Relaxed surfaces of Sb3Te (Cmcm)

Miller indices refer to the conventional cell with roughly a = 8.9 Å, b = 9.1 Å, c = 6.2 Å. A slab's termination, or an adsorbate's site, needn't be the most stable one. Unless it was free, the lattice is the bulk crystal's, which may come from another functional.

A (001) slab (12 Sb and 4 Te atoms), relaxed in RPBE with the first 8 atoms held:
16
Lattice="6.5034 0 0 -0.1997 6.5004 0 0 0 23.641" pbc="T T F"
Sb 3.083 0.013 10.26
Te 3.119 3.282 10.26
Sb 6.386 3.418 10.26
Sb -0.041 6.346 10.26
Sb 6.344 0.154 13.381
Sb -0.082 3.082 13.381
Te 3.184 3.219 13.381
Sb 3.221 6.488 13.381
Te 2.896 3.498 6.952
Sb 6.313 0.185 7.322
Sb -0.05 3.126 7.319
Sb 3.178 6.454 7.319
Sb 3.126 0.046 16.321
Sb 6.354 3.374 16.321
Sb -0.009 6.316 16.319
Te 3.407 3.002 16.689

A (001) slab (12 Sb and 4 Te atoms), relaxed in RPBE with the first 8 atoms held:
16
Lattice="6.5034 0 0 -0.1997 6.5004 0 0 0 23.641" pbc="T T F"
Te 2.896 3.498 5.702
Sb 6.313 0.185 6.072
Sb -0.05 3.126 6.069
Sb 3.178 6.454 6.069
Sb 3.083 0.013 9.01
Te 3.119 3.282 9.01
Sb 6.386 3.418 9.01
Sb -0.041 6.346 9.01
Te 3.05 3.349 12.052
Sb 3.233 0.166 12.421
Sb 6.237 3.264 12.421
Sb 6.161 0.332 12.717
Sb 2.918 0.294 15.307
Sb 6.099 3.575 15.307
Sb 6.46 0.042 15.601
Te 3.17 3.232 15.577

A (001) slab with H added as an adsorbate (1 H, 12 Sb and 4 Te atoms), relaxed in RPBE with the first 8 atoms held:
17
Lattice="6.5034 0 0 -0.1997 6.5004 0 0 0 23.641" pbc="T T F"
Te 2.896 3.498 5.702
Sb 6.313 0.185 6.072
Sb -0.05 3.126 6.069
Sb 3.178 6.454 6.069
Sb 3.083 0.013 9.01
Te 3.119 3.282 9.01
Sb 6.386 3.418 9.01
Sb -0.041 6.346 9.01
Te 2.882 3.192 12.049
Sb 2.872 6.482 12.166
Sb 5.93 3.179 12.536
Sb 5.932 0.189 12.669
Sb 5.691 3.416 15.4
Te 2.647 3.147 15.531
Sb 5.704 6.426 15.567
Sb 2.334 0.263 15.834
H 2.249 0.346 17.578

A (001) slab with H added as an adsorbate (1 H, 12 Sb and 4 Te atoms), relaxed in RPBE with the first 8 atoms held:
17
Lattice="6.5034 0 0 -0.1997 6.5004 0 0 0 23.641" pbc="T T F"
Te 2.896 3.498 5.702
Sb 6.313 0.185 6.072
Sb -0.05 3.126 6.069
Sb 3.178 6.454 6.069
Sb 3.083 0.013 9.01
Te 3.119 3.282 9.01
Sb 6.386 3.418 9.01
Sb -0.041 6.346 9.01
Te 3.107 3.294 12.104
Sb 6.23 0.266 12.498
Sb 3.27 0.119 12.615
Sb 6.286 3.229 12.615
Sb 6.486 0.018 15.353
Sb 2.921 0.216 15.512
Sb 6.178 3.576 15.512
Te 2.902 3.493 15.627
H 2.922 3.474 17.32

A (001) slab with H added as an adsorbate (1 H, 12 Sb and 4 Te atoms), relaxed in RPBE with the first 8 atoms held:
17
Lattice="6.5034 0 0 -0.1997 6.5004 0 0 0 23.641" pbc="T T F"
Te 2.896 3.498 5.702
Sb 6.313 0.185 6.072
Sb -0.05 3.126 6.069
Sb 3.178 6.454 6.069
Sb 3.083 0.013 9.01
Te 3.119 3.282 9.01
Sb 6.386 3.418 9.01
Sb -0.041 6.346 9.01
Te 3.004 3.274 12.131
H 6.062 5.251 12.298
Sb 6.174 3.304 12.417
Sb 2.969 0.101 12.621
Sb 5.849 0.406 13.125
Sb 5.917 3.405 15.343
Sb 2.729 0.106 15.493
Te 2.996 3.26 15.539
Sb 6.092 6.333 15.912

A (001) slab with OH added as an adsorbate (1 H, 1 O, 12 Sb and 4 Te atoms), relaxed in RPBE with the first 8 atoms held:
18
Lattice="6.5034 0 0 -0.1997 6.5004 0 0 0 23.641" pbc="T T F"
Te 2.896 3.498 5.702
Sb 6.313 0.185 6.072
Sb -0.05 3.126 6.069
Sb 3.178 6.454 6.069
Sb 3.083 0.013 9.01
Te 3.119 3.282 9.01
Sb 6.386 3.418 9.01
Sb -0.041 6.346 9.01
Te 2.967 3.216 12.053
Sb 2.934 6.486 12.228
Sb 6.08 3.169 12.462
Sb 6.017 0.197 12.615
Sb 5.872 3.42 15.338
Te 2.897 3.118 15.468
Sb 5.936 6.404 15.507
Sb 2.585 0.199 15.72
O 2.349 0.118 17.747
H 3.214 0.183 18.189

A (001) slab with OH added as an adsorbate (1 H, 1 O, 12 Sb and 4 Te atoms), relaxed in RPBE with the first 8 atoms held:
18
Lattice="6.5034 0 0 -0.1997 6.5004 0 0 0 23.641" pbc="T T F"
Te 2.896 3.498 5.702
Sb 6.313 0.185 6.072
Sb -0.05 3.126 6.069
Sb 3.178 6.454 6.069
Sb 3.083 0.013 9.01
Te 3.119 3.282 9.01
Sb 6.386 3.418 9.01
Sb -0.041 6.346 9.01
Te 3.171 3.231 12.343
Sb 6.323 0.175 12.522
Sb 3.372 0.042 12.697
Sb 6.365 3.128 12.697
Sb -0.081 6.385 15.376
Sb 3.051 0.071 15.575
Te 3.088 3.312 15.632
Sb 6.327 3.448 15.575
O 3.004 3.393 17.698
H 3.66 2.758 18.039

A (001) slab (12 Sb and 4 Te atoms), relaxed in RPBE with the first 8 atoms held:
16
Lattice="6.5034 0 0 -0.1997 6.5004 0 0 0 23.641" pbc="T T F"
Te 2.896 3.498 5.702
Sb 6.313 0.185 6.072
Sb -0.05 3.126 6.069
Sb 3.178 6.454 6.069
Sb 3.083 0.013 9.01
Te 3.119 3.282 9.01
Sb 6.386 3.418 9.01
Sb -0.041 6.346 9.01
Te 3.044 3.345 12.121
Sb 3.186 0.173 12.482
Sb 6.217 3.299 12.482
Sb 6.122 0.356 12.831
Sb 2.876 0.33 15.355
Sb 6.045 3.601 15.358
Te 3.11 3.281 15.557
Sb 6.412 0.077 15.696

A (001) slab with C added as an adsorbate (1 C, 12 Sb and 4 Te atoms), relaxed in RPBE with the first 8 atoms held:
17
Lattice="6.5034 0 0 -0.1997 6.5004 0 0 0 23.641" pbc="T T F"
Te 2.896 3.498 5.702
Sb 6.313 0.185 6.072
Sb -0.05 3.126 6.069
Sb 3.178 6.454 6.069
Sb 3.083 0.013 9.01
Te 3.119 3.282 9.01
Sb 6.386 3.418 9.01
Sb -0.041 6.346 9.01
Te 3.11 3.287 12.078
Sb 6.401 3.246 12.372
Sb 3.054 6.499 12.37
Sb 6.214 0.279 12.55
Sb 0.146 3.606 15.295
Sb 2.703 6.246 15.293
Sb 6.457 0.044 15.407
C 2.255 4.122 15.553
Te 3.47 2.947 16.687

A (001) slab with C added as an adsorbate (1 C, 12 Sb and 4 Te atoms), relaxed in RPBE with the first 8 atoms held:
17
Lattice="6.5034 0 0 -0.1997 6.5004 0 0 0 23.641" pbc="T T F"
Te 2.896 3.498 5.702
Sb 6.313 0.185 6.072
Sb -0.05 3.126 6.069
Sb 3.178 6.454 6.069
Sb 3.083 0.013 9.01
Te 3.119 3.282 9.01
Sb 6.386 3.418 9.01
Sb -0.041 6.346 9.01
Te 3.122 3.28 12.152
Sb -0.096 3.189 12.457
Sb 3.113 6.498 12.457
Sb 6.271 0.226 12.835
C 5.97 0.517 15.026
Sb 3.654 0.104 15.343
Sb 6.312 2.844 15.343
Te 3.321 3.086 15.534
Sb 0.49 5.832 16.299

A (001) slab with N added as an adsorbate (1 N, 12 Sb and 4 Te atoms), relaxed in RPBE with the first 8 atoms held:
17
Lattice="6.5034 0 0 -0.1997 6.5004 0 0 0 23.641" pbc="T T F"
Te 2.896 3.498 5.702
Sb 6.313 0.185 6.072
Sb -0.05 3.126 6.069
Sb 3.178 6.454 6.069
Sb 3.083 0.013 9.01
Te 3.119 3.282 9.01
Sb 6.386 3.418 9.01
Sb -0.041 6.346 9.01
Te 2.923 3.298 12.104
Sb 3.114 0.095 12.384
Sb 6.022 3.203 12.54
Sb 5.925 0.152 12.819
Sb 2.457 0.462 15.339
Te 2.834 3.348 15.372
Sb 5.717 3.289 15.401
Sb 5.6 6.393 15.81
N 3.732 6.383 16.504

A (221) slab (24 Sb and 8 Te atoms), relaxed in r2SCAN+rVV10 with the first 12 atoms held:
32
Lattice="6.3199 0 0 0.0371 13.8004 0 0 0 25.5037" pbc="T T F"
Sb 0.154 7.037 11.248
Sb 3.068 6.985 11.348
Te 3.167 0.079 11.36
Sb 0.021 0.025 11.466
Sb 0.016 2.869 12.64
Te 3.19 2.815 12.745
Sb 3.326 9.709 12.758
Sb 6.24 9.658 12.858
Sb 0.154 12.49 14.057
Te 3.167 5.532 14.17
Sb 3.068 12.439 14.157
Sb 0.021 5.478 14.275
Sb 5.991 12.38 7.309
Sb 3.123 12.508 7.365
Sb 2.855 1.232 8.467
Te 3.522 7.327 8.522
Sb 6.223 8.187 8.638
Sb 6.32 1.095 8.677
Sb 6.059 10.881 9.746
Te 2.933 10.95 9.97
Sb 6.225 4.267 10.128
Sb 3.365 4.3 10.173
Sb 0.038 8.26 15.39
Sb 3.17 1.542 15.749
Sb 6.104 1.564 15.708
Te 2.936 8.419 15.79
Sb 2.963 4.276 16.744
Sb 6.336 11.344 16.818
Sb 0.087 4.212 16.854
Te 3.023 11.067 16.956
Sb 0.006 0.119 18.171
Te 2.794 0.631 18.418

A (113) slab (36 Sb and 12 Te atoms), relaxed in r2SCAN+rVV10 with the first 16 atoms held:
48
Lattice="6.3199 0 0 0.1112 19.9269 0 0 0 24.9779" pbc="T T F"
Te 3.167 2.524 11.033
Sb 3.363 12.495 11.031
Sb 0.021 2.411 11.07
Sb 6.278 12.388 11.066
Te 3.227 9.502 11.999
Sb 0.053 9.614 11.963
Sb 3.142 19.458 12.002
Sb 0.228 19.565 11.967
Sb 6.24 6.375 13.011
Sb 3.326 6.482 12.976
Sb 0.095 16.326 13.015
Te 3.242 16.438 12.979
Te 3.19 3.489 13.945
Sb 6.336 3.601 13.908
Sb 3.105 13.445 13.947
Sb 0.191 13.552 13.912
Te 3.418 14.466 7.079
Sb 3.331 4.458 7.151
Sb 6.192 4.55 7.274
Sb 6.264 14.58 7.294
Te 2.996 1.631 7.928
Sb 0.091 1.835 8.196
Sb 3.111 11.8 8.171
Sb 0.214 11.868 8.196
Te 3.456 8.491 8.795
Sb 6.288 8.519 9.21
Sb 6.251 18.449 9.268
Sb 3.363 18.618 9.279
Sb 3.082 5.574 9.765
Sb 0.188 5.7 9.899
Sb 6.353 15.654 9.977
Te 3.231 15.522 10.208
Te 3.238 10.418 14.77
Sb 0.115 10.286 15
Sb 6.169 0.312 15.079
Sb 3.275 0.439 15.213
Sb 3.105 7.322 15.699
Sb 0.218 7.49 15.71
Sb 0.18 17.421 15.768
Te 3.012 17.449 16.183
Sb 6.266 4.178 16.782
Sb 3.357 14.14 16.807
Sb 6.254 14.072 16.782
Te 3.361 4.382 17.049
Sb 0.165 1.462 17.704
Sb 0.204 11.36 17.683
Sb 3.026 1.555 17.826
Te 3.05 11.474 17.899

A (112) slab (24 Sb and 8 Te atoms), relaxed in r2SCAN+rVV10 with the first 12 atoms held:
32
Lattice="6.3199 0 0 0.0741 14.0494 0 0 0 25.3144" pbc="T T F"
Sb 0.053 9.314 11.221
Sb 0.021 2.057 11.334
Te 3.167 2.163 11.282
Te 3.227 9.208 11.273
Sb 0.191 13.484 12.607
Sb 6.24 6.251 12.708
Sb 3.326 6.352 12.659
Sb 3.105 13.383 12.656
Te 3.19 3.522 14.032
Sb 6.336 3.629 13.98
Te 3.204 10.527 14.042
Sb 0.058 10.421 14.093
Sb 3.406 3.538 7.153
Sb 6.258 3.683 7.256
Te 3.035 0.859 8.315
Te 3.519 7.644 8.274
Sb 0.135 1.118 8.557
Sb 6.338 7.851 8.628
Sb 3.168 5.036 9.589
Sb 0.259 5.187 9.7
Sb 6.241 11.998 10.088
Sb 3.367 12.176 10.082
Sb 3.064 7.559 15.233
Sb 0.19 7.737 15.226
Sb 6.098 0.498 15.614
Sb 3.189 0.65 15.725
Sb 0.093 11.884 16.687
Sb 6.222 4.567 16.757
Te 3.322 4.826 16.999
Te 2.912 12.091 17.04
Sb 0.099 2.002 18.059
Sb 2.951 2.148 18.161

A (111) slab (18 Sb and 6 Te atoms), relaxed in r2SCAN+rVV10:
24
Lattice="6.3199 0 0 0.0371 8.8072 0 0 0 25.2796" pbc="T T F"
Te 3.341 5.654 7.005
Sb 3.284 1.278 7.056
Sb 6.12 1.219 7.189
Sb 6.182 5.585 7.193
Sb 3.035 3.321 9.021
Sb 0.092 3.367 9.114
Sb 6.281 7.78 9.107
Te 3.149 7.801 9.246
Te 3.16 1.193 11.313
Sb 3.32 5.703 11.601
Sb 0.016 1.194 11.676
Sb 6.207 5.587 11.677
Sb 0.021 3.341 13.603
Sb 0.187 7.755 13.603
Sb 3.074 7.639 13.678
Te 3.197 3.342 13.967
Te 3.245 5.541 16.034
Sb 6.265 1.168 16.166
Sb 0.113 5.562 16.172
Sb 3.322 1.213 16.258
Sb 0.237 3.316 18.091
Sb 0.212 7.758 18.086
Sb 3.073 3.257 18.223
Te 3.053 7.688 18.275

A (111) slab (30 Sb and 10 Te atoms), relaxed in r2SCAN+rVV10:
40
Lattice="6.3199 0 0 0.0371 8.8072 0 0 0 34.083" pbc="T T F"
Te 3.302 5.397 6.81
Sb 3.168 1.168 7.056
Sb 6.11 5.531 7.142
Sb 6.023 1.13 7.17
Sb 2.951 3.371 8.88
Sb 0.016 3.354 9.061
Sb 6.165 7.744 9.082
Te 3.033 7.834 9.186
Te 3.073 1.085 11.308
Sb 3.232 5.593 11.473
Sb 6.24 1.056 11.632
Sb 6.109 5.443 11.643
Sb 6.245 3.245 13.574
Sb 3.021 7.62 13.553
Sb 0.076 7.712 13.579
Te 3.097 3.193 13.757
Sb 3.267 1.174 15.907
Te 3.172 5.602 15.899
Sb 6.182 0.998 16.043
Sb 0.041 5.437 16.08
Sb 0.138 3.274 18.04
Sb 6.316 7.643 18.003
Sb 3.052 3.098 18.176
Te 3.185 7.478 18.184
Te 3.223 1.079 20.326
Sb 0.075 1.027 20.509
Sb 6.281 5.367 20.504
Sb 3.336 5.459 20.53
Sb 0.248 7.637 22.44
Sb 0.08 3.217 22.451
Sb 3.124 7.486 22.61
Te 3.247 3.187 22.775
Te 3.323 5.246 24.897
Sb 6.304 0.919 25.022
Sb 0.192 5.336 25.001
Sb 3.368 0.901 25.203
Sb 0.297 3.142 26.913
Sb 0.247 7.549 26.941
Sb 3.152 3.104 27.027
Te 3.055 7.683 27.273

A (332) slab (36 Sb and 12 Te atoms), relaxed in r2SCAN+rVV10 with the first 23 atoms held:
48
Lattice="6.3199 0 0 0.0741 22.3251 0 0 0 25.5552" pbc="T T F"
Te 3.167 5.575 10.613
Te 3.227 16.75 10.595
Sb 0.021 5.508 10.71
Sb 0.154 12.492 11.377
Sb 3.289 1.262 11.475
Sb 3.068 12.429 11.469
Sb 6.203 1.199 11.568
Sb 6.336 8.183 12.234
Te 3.19 8.116 12.331
Te 3.204 19.266 12.349
Sb 6.378 19.199 12.447
Sb 0.116 3.858 13.113
Sb 3.031 3.794 13.206
Sb 3.326 14.953 13.211
Sb 6.24 14.889 13.304
Sb 6.373 21.873 13.97
Te 3.167 10.631 14.086
Te 3.227 21.806 14.068
Sb 6.341 10.565 14.183
Sb 0.154 17.549 14.85
Sb 3.289 6.319 14.948
Sb 3.068 17.485 14.942
Sb 6.203 6.255 15.04
Te 3.912 21.404 6.75
Sb 0.252 22.315 7.231
Sb 0.191 18.278 8.037
Sb 3.682 18.561 8.025
Te 3.635 13.121 8.55
Sb 6.304 2.427 8.835
Te 2.775 2.618 8.856
Sb 0.077 13.953 8.928
Sb 3.52 10.323 9.519
Sb 0.504 20.702 9.577
Sb 3.387 20.918 9.6
Sb 6.325 9.941 9.933
Sb 6.37 16.559 10.338
Sb 0.113 13.276 15.641
Te 3.654 2.293 15.978
Te 2.818 14.086 15.956
Sb 0.408 2.334 16.109
Sb 0.053 8.808 16.467
Sb 0.108 20.459 16.606
Sb 2.885 8.596 16.701
Sb 3.585 20.312 16.736
Sb 0.114 4.861 17.534
Te 2.78 5.861 17.909
Sb 3.315 0.371 18.205
Sb 0.45 0.461 18.281

A (223) slab (36 Sb and 12 Te atoms), relaxed in r2SCAN+rVV10 with the first 24 atoms held:
48
Lattice="6.3199 0 0 0.1112 22.5824 0 0 0 25.4348" pbc="T T F"
Sb 0.053 8.9 10.501
Te 3.227 8.801 10.566
Sb 6.315 19.986 10.634
Sb 3.4 20.08 10.573
Te 3.167 1.811 11.436
Sb 3.105 13.114 11.428
Sb 0.191 13.208 11.367
Sb 0.021 1.711 11.5
Sb 0.09 17.539 12.218
Sb 3.326 6.136 12.29
Te 3.264 17.439 12.282
Sb 6.24 6.042 12.351
Sb 0.228 21.846 13.084
Sb 3.142 21.752 13.145
Sb 0.058 10.35 13.217
Te 3.204 10.449 13.153
Sb 6.336 3.594 13.935
Te 3.19 3.495 13.999
Sb 3.363 14.775 14.007
Sb 6.278 14.68 14.068
Sb 0.154 7.902 14.8
Sb 3.068 7.808 14.861
Sb 0.095 18.988 14.933
Te 3.242 19.087 14.869
Sb 3.956 3.605 6.97
Sb 0.393 2.911 7.3
Te 4.131 6.448 7.285
Sb 0.467 7.082 8.112
Sb 0.177 0.467 8.845
Te 3.158 22.532 8.812
Sb 6.208 11.413 9.061
Sb 3.345 11.494 9.084
Sb 0.629 4.623 9.588
Sb 3.472 4.284 9.73
Te 3.347 15.685 9.876
Sb 6.339 15.72 9.937
Sb 0.129 12.169 15.498
Te 3.122 12.204 15.558
Sb 2.885 1.021 15.704
Sb 5.728 0.683 15.847
Sb 3.123 16.394 16.351
Sb 0.26 16.475 16.374
Sb 6.18 4.838 16.59
Te 3.31 5.356 16.623
Sb 6.001 20.806 17.323
Sb 5.964 2.395 18.135
Te 2.337 21.44 18.149
Sb 2.401 1.701 18.465

A (113) slab (36 Sb and 12 Te atoms), relaxed in r2SCAN+rVV10 with the first 24 atoms held:
48
Lattice="6.3199 0 0 0.1112 19.9269 0 0 0 26.9186" pbc="T T F"
Sb 3.289 0.469 11.028
Te 3.204 10.425 11.031
Sb 6.203 0.362 11.063
Sb 0.058 10.313 11.067
Sb 3.068 7.432 11.999
Sb 0.154 7.539 11.965
Te 3.264 17.403 11.997
Sb 6.41 17.515 11.96
Sb 6.341 4.3 13.013
Te 3.167 4.412 12.976
Sb 6.278 14.276 13.009
Sb 3.363 14.383 12.974
Sb 3.031 1.419 13.945
Sb 0.116 1.526 13.91
Te 3.227 11.39 13.942
Sb 6.373 11.503 13.906
Sb 3.326 8.37 14.919
Te 3.242 18.326 14.922
Sb 6.24 8.263 14.954
Sb 6.415 18.214 14.958
Te 3.19 5.377 15.888
Sb 6.336 5.49 15.851
Sb 3.105 15.333 15.89
Sb 0.191 15.44 15.855
Te 3.436 2.355 6.956
Sb 6.24 2.536 7.276
Sb 3.198 19.698 8.173
Sb 0.303 19.775 8.194
Te 3.49 16.353 8.951
Sb 3.276 6.472 9.308
Sb 6.143 6.466 9.253
Sb 6.337 16.371 9.27
Sb 6.253 3.681 9.972
Te 3.127 3.584 10.142
Sb 3.116 13.543 10.177
Sb 0.24 13.649 10.187
Sb 6.154 2.153 16.732
Sb 3.278 2.26 16.741
Te 3.267 12.218 16.777
Sb 0.141 12.121 16.946
Sb 3.118 9.33 17.61
Sb 0.168 19.358 17.648
Sb 0.251 9.336 17.665
Te 3.015 19.376 17.967
Sb 3.307 16.031 18.745
Sb 6.202 15.955 18.725
Sb 0.154 13.266 19.643
Te 2.958 13.447 19.963

A (112) slab (24 Sb and 8 Te atoms), relaxed in r2SCAN+rVV10 with the first 12 atoms held:
32
Lattice="6.3199 0 0 0.0741 14.0494 0 0 0 25.3076" pbc="T T F"
Sb 0.154 7.798 11.224
Sb 6.203 0.565 11.325
Sb 3.289 0.667 11.276
Sb 3.068 7.697 11.273
Te 3.227 11.886 12.649
Sb 6.373 11.992 12.597
Sb 6.341 4.735 12.71
Te 3.167 4.842 12.659
Sb 3.031 2.012 14.032
Sb 0.116 2.113 13.983
Sb 3.326 9.03 14.035
Sb 6.24 8.929 14.084
Te 3.372 2.046 7.039
Sb 6.216 2.227 7.251
Sb 0.231 13.731 8.542
Sb 3.128 13.65 8.536
Sb 3.3 6.338 8.749
Sb 6.157 6.384 8.666
Sb 6.304 3.714 9.741
Te 3.427 10.423 9.732
Te 3.172 3.625 9.997
Sb 6.267 10.485 10.068
Sb 0.127 6.243 15.239
Te 3.222 13.103 15.311
Te 2.967 6.304 15.576
Sb 0.09 13.013 15.566
Sb 0.237 10.344 16.642
Sb 3.094 10.389 16.558
Sb 6.163 2.996 16.766
Sb 3.266 3.077 16.772
Sb 0.104 0.451 18.057
Te 2.948 0.632 18.268

A (331) slab (36 Sb and 12 Te atoms), relaxed in r2SCAN+rVV10 with the first 16 atoms held:
48
Lattice="6.3199 0 0 0.0371 19.4575 0 0 0 25.2319" pbc="T T F"
Sb 3.326 9.304 11.125
Te 3.204 19.03 11.132
Sb 6.24 9.267 11.231
Sb 0.058 18.991 11.244
Sb 0.016 2.519 11.996
Sb 0.154 12.243 12.008
Te 3.19 2.48 12.107
Sb 3.068 12.207 12.115
Te 3.167 5.374 13.124
Sb 3.326 15.105 13.117
Sb 0.021 5.336 13.236
Sb 6.24 15.069 13.224
Sb 0.016 8.32 13.988
Sb 0.154 18.045 14.001
Te 3.19 8.282 14.1
Sb 3.068 18.008 14.107
Te 3.861 6.144 7.12
Sb 6.16 16.907 7.297
Sb 3.283 17.059 7.289
Sb 0.228 7.066 7.38
Sb 2.988 0.212 8.155
Te 3.377 10.102 8.169
Sb 0.116 0.122 8.285
Sb 6.213 9.827 8.265
Sb 3.695 3.732 8.737
Te 3.305 13.102 8.997
Sb 0.167 3.44 9.266
Sb 6.287 13.123 9.255
Sb 6.29 15.91 9.982
Sb 0.435 6.214 10.094
Te 3.156 15.896 10.142
Sb 3.341 6.226 10.223
Sb 3.016 1.628 15.009
Sb 5.922 1.64 15.138
Te 3.238 11.415 15.089
Sb 0.104 11.402 15.249
Sb 6.19 4.414 15.966
Sb 0.107 14.189 15.977
Te 3.089 14.21 16.235
Sb 2.662 4.122 16.495
Sb 6.241 7.732 16.947
Sb 0.181 17.485 16.967
Sb 3.369 7.642 17.077
Te 3.017 17.209 17.063
Sb 6.129 0.788 17.851
Sb 3.111 10.253 17.943
Sb 0.234 10.404 17.935
Te 2.496 1.71 18.112
